Relaxed surfaces of LuMoP3O12 (R-3)

Miller indices refer to the conventional cell with roughly a = 8.7 Å, c = 22.8 Å. A slab's termination, or an adsorbate's site, needn't be the most stable one. Unless it was free, the lattice is the bulk crystal's, which may come from another functional.

A (01-12) slab (4 Lu, 4 Mo, 48 O and 12 P atoms), relaxed in r2SCAN with the first 24 atoms held:
68
Lattice="8.7025 0 0 0 9.1827 0 0 0 27.6721" pbc="T T F"
O 1.273 9.095 11.607
O 1.601 5.885 11.837
Mo 4.351 2.748 12.019
Lu 0 7.397 12.057
O 7.345 5.654 12.19
O 6.934 8.627 12.324
P 7.394 4.173 12.372
O 5.906 3.656 12.548
P 5.453 8.72 12.485
O 5.06 1.056 12.551
O 8.208 3.634 13.502
O 3.621 2.874 13.744
O 5.081 8.179 13.928
O 0.495 7.42 14.17
O 3.642 0.815 15.121
O 2.796 7.397 15.124
P 3.249 2.333 15.187
O 1.768 2.427 15.348
P 1.308 6.88 15.3
O 1.357 5.399 15.482
Lu 0 3.657 15.615
Mo 4.351 8.306 15.653
O 7.102 5.169 15.835
O 7.429 1.958 16.065
O 0.632 3.146 7.666
O 4.754 2.575 7.892
O 7.805 4.979 8.668
O 7.096 2.299 8.795
O 5.958 6.667 8.77
P 5.558 1.903 8.912
O 5.545 0.39 9.035
P 7.332 6.291 9.139
Mo 0.011 3.15 9.214
Lu 4.237 7.895 9.45
O 2.677 0.111 9.503
O 3.056 6.13 9.767
O 8.242 7.223 9.821
O 0.771 1.598 9.895
O 1.496 4.198 9.952
O 5.165 2.474 10.362
P 1.906 0.804 10.597
P 2.371 5.2 10.744
O 7.824 3.533 11.041
O 2.785 1.839 11.343
O 3.497 4.333 11.447
O 4.609 7.976 11.49
O 4.094 3.078 16.182
O 5.206 6.72 16.225
O 5.918 0.032 16.329
O 0.878 7.521 16.632
P 6.331 5.853 16.928
P 6.797 1.066 17.075
O 3.538 8.58 17.31
O 7.207 6.856 17.72
O 7.932 0.272 17.777
O 0.46 3.83 17.851
O 5.647 4.923 17.905
O 6.025 1.76 18.169
Lu 4.465 3.159 18.222
P 1.37 4.763 18.533
Mo 8.692 7.903 18.458
O 3.157 1.481 18.637
P 3.145 9.15 18.76
O 2.744 4.386 18.902
O 1.607 8.754 18.877
O 0.898 6.074 19.004
O 3.948 8.478 19.78
O 8.07 7.908 20.006
